Relaxed structures from a DFT study of the reaction CH3* + H* → CH4(g) (recombinative desorption) at two neighbouring top atoms (In-CH3 and Ga-H) on otherwise H-covered GaN(0001)

They can include metastable forms and reference structures, such as a clean host or a free molecule. Learned potentials proposed many of the starting structures, and made any amorphous part.

A slab (B3CF9Ga47H20InN48), relaxed in r2SCAN+rVV10 with the first 45 atoms held:
129
Lattice="11.0051 0 0 -5.5026 9.5307 0 0 0 27.5" pbc="T T F"
F 3.091 1.156 6
F 8.459 2.099 6
F -0.544 3.099 6
F -2.412 4.332 6
F 2.956 5.276 6
F 4.958 6.276 6
F 3.091 7.509 6
F -2.546 8.453 6
F -0.544 9.453 6
B 3.668 0 6.457
B -1.834 3.177 6.457
B 3.668 6.354 6.457
H 9.171 0 6.987
H 0.917 1.588 6.987
H 6.42 1.588 6.987
H 3.668 3.177 6.987
H 0.917 4.765 6.987
H 6.42 4.765 6.987
H -1.834 6.354 6.987
H -4.585 7.942 6.987
H 0.917 7.942 6.987
N 3.668 0 7.997
N 9.171 0 7.997
N 0.917 1.588 7.997
N 6.42 1.588 7.997
N -1.834 3.177 7.997
N 3.668 3.177 7.997
N 0.917 4.765 7.997
N 6.42 4.765 7.997
N -1.834 6.354 7.997
N 3.668 6.354 7.997
N -4.585 7.942 7.997
N 0.917 7.942 7.997
Ga 1.834 0 8.635
Ga 7.337 0 8.635
Ga -0.917 1.588 8.635
Ga 4.586 1.588 8.635
Ga 1.834 3.177 8.635
Ga 7.337 3.177 8.635
Ga -0.917 4.765 8.635
Ga 4.585 4.765 8.635
Ga -3.668 6.354 8.635
Ga 1.834 6.354 8.635
Ga -0.917 7.942 8.635
Ga 4.585 7.942 8.635
N 1.831 0.001 10.579
N 7.336 0.001 10.564
N -0.914 1.586 10.578
N 4.586 1.594 10.582
N 1.837 3.177 10.568
N 7.331 3.177 10.58
N -0.914 4.769 10.578
N 4.586 4.76 10.582
N 1.831 6.353 10.579
N 7.336 6.353 10.564
N -0.915 7.94 10.579
N 4.587 7.945 10.579
Ga 3.669 0.001 11.226
Ga 9.169 0.001 11.22
Ga 0.919 1.591 11.227
Ga 6.418 1.587 11.227
Ga -1.835 3.177 11.221
Ga 3.667 3.177 11.24
Ga 0.919 4.763 11.227
Ga 6.418 4.767 11.227
Ga -1.836 6.354 11.22
Ga 3.669 6.353 11.225
Ga -4.584 7.942 11.222
Ga 0.919 7.943 11.222
N 3.67 -0.001 13.19
N 9.164 0.001 13.152
N 0.92 1.594 13.162
N 6.421 1.581 13.163
N -1.835 3.177 13.185
N 3.662 3.177 13.185
N 0.92 4.76 13.162
N 6.422 4.773 13.162
N -1.841 6.353 13.152
N 3.67 6.355 13.189
N -4.581 7.938 13.157
N 0.922 7.947 13.157
Ga 1.808 0 13.801
Ga 4.601 1.609 13.826
Ga 10.099 1.564 13.798
Ga 7.308 3.177 13.799
Ga 4.601 4.746 13.825
Ga -0.906 4.79 13.798
Ga -3.666 6.356 13.847
Ga 1.808 6.353 13.801
Ga -0.901 7.913 13.796
Ga 4.601 7.971 13.796
Ga 1.836 9.528 13.847
Ga 1.83 3.177 13.872
N 1.812 0 15.761
N 4.644 1.533 15.777
N 10.076 1.561 15.756
N 1.74 3.177 15.772
N 7.309 3.177 15.756
N -0.929 4.793 15.756
N 4.644 4.821 15.774
N -3.653 6.372 15.756
N 1.812 6.353 15.762
N -0.896 7.895 15.753
N 4.607 7.99 15.753
N 1.849 9.512 15.756
Ga 9.165 3.177 16.029
Ga 3.672 6.391 16.032
Ga -1.831 9.493 16.033
Ga 6.464 1.544 16.51
Ga 0.892 1.595 16.509
Ga 0.892 4.759 16.51
Ga 6.464 4.81 16.51
Ga -1.858 6.356 16.52
Ga -4.573 7.924 16.513
Ga 0.93 7.96 16.513
Ga 3.644 9.529 16.519
In 3.644 3.178 16.811
H 0.889 1.551 18.06
H 6.47 1.594 18.06
H 0.889 4.8 18.061
H 6.469 4.754 18.06
H -1.829 6.36 18.067
H 0.91 7.944 18.061
H 6.412 7.941 18.061
H 3.673 9.525 18.067
C 3.694 3.206 18.958
H 3.116 2.369 19.347
H 4.725 3.137 19.298
H 3.248 4.133 19.316

A slab (B3F9Ga47H16InN48), relaxed in r2SCAN+rVV10 with the first 45 atoms held:
124
Lattice="11.0051 0 0 -5.5026 9.5307 0 0 0 27.5" pbc="T T F"
F 3.091 1.156 6
F 8.459 2.099 6
F -0.544 3.099 6
F -2.412 4.332 6
F 2.956 5.276 6
F 4.958 6.276 6
F 3.091 7.509 6
F -2.546 8.453 6
F -0.544 9.453 6
B 3.668 0 6.457
B -1.834 3.177 6.457
B 3.668 6.354 6.457
H 9.171 0 6.987
H 0.917 1.588 6.987
H 6.42 1.588 6.987
H 3.668 3.177 6.987
H 0.917 4.765 6.987
H 6.42 4.765 6.987
H -1.834 6.354 6.987
H -4.585 7.942 6.987
H 0.917 7.942 6.987
N 3.668 0 7.997
N 9.171 0 7.997
N 0.917 1.588 7.997
N 6.42 1.588 7.997
N -1.834 3.177 7.997
N 3.668 3.177 7.997
N 0.917 4.765 7.997
N 6.42 4.765 7.997
N -1.834 6.354 7.997
N 3.668 6.354 7.997
N -4.585 7.942 7.997
N 0.917 7.942 7.997
Ga 1.834 0 8.635
Ga 7.337 0 8.635
Ga -0.917 1.588 8.635
Ga 4.586 1.588 8.635
Ga 1.834 3.177 8.635
Ga 7.337 3.177 8.635
Ga -0.917 4.765 8.635
Ga 4.585 4.765 8.635
Ga -3.668 6.354 8.635
Ga 1.834 6.354 8.635
Ga -0.917 7.942 8.635
Ga 4.585 7.942 8.635
N 1.83 0 10.584
N 7.336 -0.001 10.564
N -0.913 1.584 10.584
N 4.588 1.594 10.578
N 1.836 3.177 10.571
N 7.331 3.178 10.578
N -0.916 4.771 10.577
N 4.587 4.761 10.578
N 1.832 6.356 10.577
N 7.335 6.352 10.564
N -0.914 7.939 10.577
N 4.586 7.942 10.579
Ga 3.675 0.002 11.22
Ga 0.92 1.591 11.23
Ga 6.42 1.587 11.228
Ga -1.838 3.181 11.216
Ga 3.674 3.179 11.236
Ga 0.917 4.771 11.22
Ga 6.415 4.766 11.232
Ga 3.669 6.348 11.234
Ga -1.838 6.357 11.225
Ga 0.918 7.943 11.228
Ga 6.417 7.936 11.222
Ga 3.664 9.525 11.221
N 0.923 1.592 13.187
N 6.425 1.582 13.157
N -1.835 3.181 13.183
N 3.673 3.179 13.171
N 0.917 4.778 13.151
N 6.419 4.77 13.164
N 3.669 6.347 13.194
N -1.845 6.357 13.157
N 0.918 7.95 13.163
N 6.417 7.927 13.16
N -1.826 9.53 13.181
N 3.658 9.522 13.158
Ga 4.605 1.616 13.846
Ga 10.072 1.565 13.763
Ga 1.856 3.22 13.839
Ga 7.301 3.176 13.801
Ga -0.904 4.797 13.8
Ga 1.812 6.363 13.813
Ga -0.904 7.917 13.812
Ga 4.593 7.956 13.814
Ga -3.671 9.502 13.761
Ga 7.33 0 13.857
Ga 4.603 4.735 13.869
Ga 7.335 6.345 13.858
N 1.75 3.229 15.748
N 4.658 1.548 15.766
N 10.067 1.559 15.778
N 7.316 3.173 15.751
N -0.934 4.803 15.753
N 4.638 4.787 15.803
N -3.66 6.372 15.765
N 1.809 6.358 15.769
N -0.908 7.902 15.767
N 4.595 7.972 15.769
N -3.676 9.511 15.767
N 1.857 9.512 15.764
Ga -1.848 3.199 16.036
Ga 0.934 1.615 16.074
Ga 3.672 6.343 16.068
Ga -1.796 9.529 16.075
Ga 6.451 1.553 16.514
Ga 0.889 4.776 16.52
Ga 6.441 4.792 16.523
Ga -1.868 6.361 16.531
Ga 6.413 7.898 16.525
Ga 0.926 7.962 16.52
Ga 3.632 9.499 16.538
In 3.638 3.126 17.185
H 9.212 0.01 18.084
H 6.525 1.594 18.061
H 0.819 4.808 18.066
H 6.532 4.754 18.07
H -1.833 6.357 18.077
H -4.589 7.986 18.072
H 0.911 7.951 18.069
